Relaxed structures: P-6m2 NbN(10-10) on Pm-3m CsPbCl3(100)

4 cells of NbN(10-10) on 1 of CsPbCl3(100), with [1-210] along [010]; the film is strained by −2.1% and −4.6% in the plane and +1.9% along its normal. The learned potential PET-MAD placed the film on the substrate, for up to three pairs of terminations. DFT then relaxed up to 6 Å on each side of the interface, with the rest of the substrate held and the rest of the film rigid, and the same atoms of each slab alone.

The interface (12 Cl, 4 Cs, 20 N, 20 Nb and 4 Pb atoms), relaxed in r2SCAN+rVV10:
60
Lattice="5.6251 0 0 0 5.6251 0 0 0 48" pbc="T T F"
Cl 2.775 2.801 7.321
Cs 5.617 5.624 7.866
Pb 2.801 2.815 10.091
Cl 2.793 0.001 10.225
Cl 5.617 2.798 10.23
Cs 0 0 13.017
Cl 2.813 2.813 13.017
Cl 2.813 0 15.829
Cl 0 2.813 15.829
Pb 2.813 2.813 15.829
Cs 0 0 18.642
Cl 2.813 2.813 18.642
Cl 2.813 0 21.454
Cl 0 2.813 21.454
Pb 2.813 2.813 21.454
Cl 2.826 2.732 24.293
Cs 0.008 5.574 24.287
Cl 0.014 2.731 26.63
Cl 2.825 5.534 26.623
Pb 2.825 2.735 26.969
N 1.429 1.291 29.576
N 4.232 1.291 29.577
N 1.43 4.094 29.575
N 4.231 4.094 29.575
Nb 0.018 2.692 30.2
Nb 0.018 5.505 30.212
Nb 2.83 5.505 30.201
Nb 2.831 2.691 30.259
N 0.018 1.282 31.98
N 2.831 1.285 31.991
N 0.018 4.1 31.98
N 2.831 4.097 31.991
Nb 1.422 2.691 32.87
Nb 4.239 2.691 32.869
Nb 1.423 5.504 32.864
Nb 4.238 5.504 32.864
N 1.425 1.284 34.593
N 4.237 1.284 34.593
N 1.425 4.097 34.593
N 4.237 4.097 34.593
Nb 0.015 2.691 35.479
Nb 2.828 2.691 35.479
Nb 0.015 5.504 35.479
Nb 2.828 5.504 35.479
N 0.012 1.284 37.2
N 2.825 1.284 37.2
N 0.012 4.097 37.2
N 2.825 4.097 37.2
Nb 1.419 2.691 38.087
Nb 4.231 2.691 38.087
Nb 1.419 5.504 38.087
Nb 4.231 5.504 38.087
N 1.419 1.285 39.775
N 4.231 1.285 39.775
N 1.419 4.097 39.775
N 4.231 4.097 39.775
Nb 0.014 2.694 40.692
Nb 2.826 2.694 40.692
Nb 0.014 5.507 40.692
Nb 2.826 5.507 40.692

The slab of Pm-3m CsPbCl3(100) alone (12 Cl, 4 Cs and 4 Pb atoms), relaxed in r2SCAN+rVV10:
20
Lattice="5.6251 0 0 0 5.6251 0 0 0 33.6" pbc="T T F"
Cl 2.775 2.801 6.953
Cs 5.617 5.624 7.497
Pb 2.801 2.815 9.723
Cl 2.793 0.001 9.857
Cl 5.617 2.798 9.861
Cs 0 0 12.648
Cl 2.813 2.813 12.648
Cl 2.813 0 15.461
Cl 0 2.813 15.461
Pb 2.813 2.813 15.461
Cs 0 0 18.273
Cl 2.813 2.813 18.273
Cl 2.813 0 21.086
Cl 0 2.813 21.086
Pb 2.813 2.813 21.086
Cs 0.002 0.002 23.924
Cl 2.816 2.806 23.947
Cl 0.002 2.812 26.238
Cl 2.811 5.62 26.24
Pb 2.811 2.811 26.609

The strained slab of P-6m2 NbN(10-10) alone (20 N and 20 Nb atoms), relaxed in r2SCAN+rVV10:
40
Lattice="5.6251 0 0 0 5.6251 0 0 0 25.6" pbc="T T F"
N 1.427 1.256 7.231
N 4.239 1.256 7.231
N 1.427 4.068 7.231
N 4.239 4.068 7.231
Nb 0.021 2.663 7.876
Nb 2.833 2.663 7.876
Nb 0.021 5.475 7.876
Nb 2.833 5.475 7.876
N 0.02 1.256 9.64
N 2.833 1.256 9.64
N 0.02 4.069 9.64
N 2.833 4.069 9.64
Nb 1.427 2.663 10.522
Nb 4.239 2.663 10.522
Nb 1.427 5.475 10.522
Nb 4.239 5.475 10.522
N 1.428 1.256 12.249
N 4.24 1.256 12.249
N 1.428 4.069 12.249
N 4.24 4.069 12.249
Nb 0.018 2.663 13.135
Nb 2.831 2.663 13.135
Nb 0.018 5.475 13.135
Nb 2.831 5.475 13.135
N 0.015 1.256 14.856
N 2.828 1.256 14.856
N 0.015 4.069 14.856
N 2.828 4.069 14.856
Nb 1.422 2.663 15.743
Nb 4.234 2.663 15.743
Nb 1.422 5.475 15.743
Nb 4.234 5.475 15.743
N 1.422 1.257 17.431
N 4.234 1.257 17.431
N 1.422 4.069 17.431
N 4.234 4.069 17.431
Nb 0.017 2.666 18.348
Nb 2.829 2.666 18.348
Nb 0.017 5.479 18.348
Nb 2.829 5.479 18.348

The interface (12 Cl, 4 Cs, 20 N, 20 Nb and 4 Pb atoms), relaxed in r2SCAN+rVV10:
60
Lattice="5.6251 0 0 0 5.6251 0 0 0 48" pbc="T T F"
Pb 2.801 2.806 7.316
Cl 5.622 2.8 7.709
Cl 2.805 5.62 7.709
Cl 2.81 2.803 9.991
Cs 5.623 5.618 10.037
Cl 2.813 0 12.861
Cl 0 2.813 12.861
Pb 2.813 2.813 12.861
Cs 0 0 15.674
Cl 2.813 2.813 15.674
Cl 2.813 0 18.487
Cl 0 2.813 18.487
Pb 2.813 2.813 18.487
Cs 0 0 21.299
Cl 2.813 2.813 21.299
Cl 0.017 2.808 24.06
Cl 2.828 5.614 24.053
Pb 2.831 2.799 24.176
Cs 0.002 0.017 26.433
Cl 2.873 2.727 26.954
N 1.458 1.3 29.572
N 4.302 1.3 29.57
N 1.458 4.144 29.574
N 4.302 4.144 29.572
Nb 2.88 2.722 30.148
Nb 0.068 2.722 30.23
Nb 2.88 5.534 30.229
Nb 0.068 5.534 30.26
N 0.067 1.32 31.994
N 2.88 1.316 31.973
N 0.068 4.123 31.995
N 2.88 4.127 31.973
Nb 1.478 2.722 32.86
Nb 4.282 2.722 32.86
Nb 1.478 5.534 32.868
Nb 4.283 5.534 32.869
N 1.475 1.315 34.591
N 4.287 1.315 34.591
N 1.475 4.128 34.591
N 4.287 4.128 34.591
Nb 0.065 2.722 35.477
Nb 2.878 2.722 35.477
Nb 0.065 5.535 35.477
Nb 2.878 5.535 35.477
N 0.062 1.315 37.197
N 2.875 1.315 37.197
N 0.062 4.128 37.197
N 2.875 4.128 37.197
Nb 1.469 2.722 38.085
Nb 4.281 2.722 38.085
Nb 1.469 5.534 38.085
Nb 4.281 5.534 38.085
N 1.468 1.316 39.773
N 4.281 1.316 39.773
N 1.468 4.128 39.773
N 4.281 4.128 39.773
Nb 0.063 2.725 40.69
Nb 2.876 2.725 40.69
Nb 0.063 5.538 40.69
Nb 2.876 5.538 40.69
